Relaxed crystal structures

Be4Al4C5 (P-3m1), relaxed in r2SCAN:
{"group": "P-3m1", "cell": {"a": 3.245, "c": 13.298}, "sites": [["Be", "2d", "1/3", "2/3", 0.0474], ["Be", "2c", 0, 0, 0.1374], ["Al", "2d", "1/3", "2/3", 0.7399], ["Al", "2d", "1/3", "2/3", 0.4309], ["C", "1a", 0, 0, 0], ["C", "2d", "1/3", "2/3", 0.1856], ["C", "2d", "1/3", "2/3", 0.5961]]}

BaAl2O4 (P6322), relaxed in SCAN:
{"group": "P6_322", "cell": {"a": 5.193, "c": 8.881}, "sites": [["Ba", "2b", 0, 0, 0.25], ["Al", "4f", "1/3", "2/3", 0.0541], ["O", "2c", "1/3", "2/3", 0.25], ["O", "6g", 0.3535, 0, 0]]}
